Relaxed structures from a DFT study of atomic B adsorbed on Al-terminated θ-CuAl2(001)

They can include metastable forms and reference structures, such as a clean host or a free molecule. Learned potentials proposed many of the starting structures, and made any amorphous part.

A slab (Al64BCu24), relaxed in rev-vdW-DF2 with the first 48 atoms held:
89
Lattice="12.0884 0 0 0 12.0884 0 0 0 22.5" pbc="T T F"
Al 3.979 0.957 6
Al 10.023 0.957 6
Al 0.957 2.065 6
Al 7.001 2.065 6
Al 5.088 3.979 6
Al 11.132 3.979 6
Al 2.065 5.088 6
Al 8.11 5.088 6
Al 3.979 7.001 6
Al 10.023 7.001 6
Al 0.957 8.11 6
Al 7.001 8.11 6
Al 5.088 10.023 6
Al 11.132 10.023 6
Al 2.065 11.132 6
Al 8.11 11.132 6
Cu 0 0 7.218
Cu 6.044 0 7.218
Cu 3.022 3.022 7.218
Cu 9.066 3.022 7.218
Cu 0 6.044 7.218
Cu 6.044 6.044 7.218
Cu 3.022 9.066 7.218
Cu 9.066 9.066 7.218
Al 2.065 0.957 8.435
Al 8.11 0.957 8.435
Al 5.088 2.065 8.435
Al 11.132 2.065 8.435
Al 0.957 3.979 8.435
Al 7.001 3.979 8.435
Al 3.979 5.088 8.435
Al 10.023 5.088 8.435
Al 2.065 7.001 8.435
Al 8.11 7.001 8.435
Al 5.088 8.11 8.435
Al 11.132 8.11 8.435
Al 0.957 10.023 8.435
Al 7.001 10.023 8.435
Al 3.979 11.132 8.435
Al 10.023 11.132 8.435
Cu 0 0 9.653
Cu 6.044 0 9.653
Cu 3.022 3.022 9.653
Cu 9.066 3.022 9.653
Cu 0 6.044 9.653
Cu 6.044 6.044 9.653
Cu 3.022 9.066 9.653
Cu 9.066 9.066 9.653
Al 11.173 3.937 10.704
Al 3.968 0.945 10.83
Al 10.008 0.955 10.791
Al 1.005 2.017 10.771
Al 7.014 2.091 10.824
Al 5.105 3.968 10.818
Al 2.067 5.102 10.791
Al 8.107 5.118 10.812
Al 3.943 6.989 10.817
Al 9.993 7.004 10.812
Al 0.932 8.096 10.824
Al 7 8.111 10.801
Al 5.093 10.017 10.829
Al 11.143 10.006 10.818
Al 2.077 11.142 10.83
Al 8.122 11.167 10.817
Cu 6.053 0.017 12.138
Cu 3.037 3.006 12.114
Cu 6.002 6.056 12.104
Cu 3.006 9.058 12.139
Cu 9.056 9.11 12.104
Cu 0.016 12.074 12.114
Cu 9.161 3.124 12.208
Cu 11.986 5.949 12.207
B 11.096 4.014 12.904
Al 8.168 0.985 13.112
Al 5.121 2.093 13.123
Al 6.949 3.954 13.097
Al 3.942 5.109 13.115
Al 2.037 6.942 13.111
Al 5.085 8.145 13.105
Al 11.158 8.162 13.096
Al 0.93 9.99 13.123
Al 6.967 10.026 13.105
Al 3.902 11.209 13.104
Al 10.002 11.169 13.115
Al 2.035 0.986 13.197
Al 11.169 1.911 13.178
Al 1.111 3.941 13.176
Al 9.623 5.486 13.217
Al 7.803 7.308 13.322

A slab (Al64BCu24), relaxed in rev-vdW-DF2 with the first 48 atoms held:
89
Lattice="12.0884 0 0 0 12.0884 0 0 0 22.5" pbc="T T F"
Al 3.979 0.957 6
Al 10.023 0.957 6
Al 0.957 2.065 6
Al 7.001 2.065 6
Al 5.088 3.979 6
Al 11.132 3.979 6
Al 2.065 5.088 6
Al 8.11 5.088 6
Al 3.979 7.001 6
Al 10.023 7.001 6
Al 0.957 8.11 6
Al 7.001 8.11 6
Al 5.088 10.023 6
Al 11.132 10.023 6
Al 2.065 11.132 6
Al 8.11 11.132 6
Cu 0 0 7.218
Cu 6.044 0 7.218
Cu 3.022 3.022 7.218
Cu 9.066 3.022 7.218
Cu 0 6.044 7.218
Cu 6.044 6.044 7.218
Cu 3.022 9.066 7.218
Cu 9.066 9.066 7.218
Al 2.065 0.957 8.435
Al 8.11 0.957 8.435
Al 5.088 2.065 8.435
Al 11.132 2.065 8.435
Al 0.957 3.979 8.435
Al 7.001 3.979 8.435
Al 3.979 5.088 8.435
Al 10.023 5.088 8.435
Al 2.065 7.001 8.435
Al 8.11 7.001 8.435
Al 5.088 8.11 8.435
Al 11.132 8.11 8.435
Al 0.957 10.023 8.435
Al 7.001 10.023 8.435
Al 3.979 11.132 8.435
Al 10.023 11.132 8.435
Cu 0 0 9.653
Cu 6.044 0 9.653
Cu 3.022 3.022 9.653
Cu 9.066 3.022 9.653
Cu 0 6.044 9.653
Cu 6.044 6.044 9.653
Cu 3.022 9.066 9.653
Cu 9.066 9.066 9.653
Al 3.968 0.943 10.809
Al 10.02 0.961 10.789
Al 6.987 2.076 10.809
Al 11.153 3.947 10.808
Al 5.083 3.976 10.789
Al 2.098 5.109 10.808
Al 9.991 6.979 10.808
Al 0.935 8.142 10.808
Al 7.006 8.112 10.789
Al 5.101 10.012 10.809
Al 2.068 11.127 10.789
Al 8.121 11.146 10.809
Al 0.98 2.043 10.859
Al 8.087 5.064 10.859
Al 4.001 7.025 10.859
Al 11.108 10.045 10.859
Cu 6.044 0 11.93
Cu 0 6.044 12.117
Cu 0 0 12.162
Cu 3.077 2.954 12.181
Cu 8.999 2.967 12.181
Cu 6.044 6.044 12.162
Cu 3.09 9.121 12.181
Cu 9.011 9.134 12.181
Al 2.208 0.738 13.058
Al 11.156 2.117 13.108
Al 6.782 3.837 13.058
Al 0.954 3.947 13.094
Al 3.927 5.112 13.108
Al 9.991 5.09 13.094
Al 2.098 6.998 13.094
Al 8.161 6.976 13.108
Al 11.135 8.142 13.094
Al 5.307 8.252 13.058
Al 0.932 9.972 13.108
Al 9.881 11.351 13.059
Al 7.882 1.009 13.461
Al 5.035 1.837 13.461
Al 7.054 10.251 13.461
Al 4.207 11.079 13.461
B 6.045 0 14.01
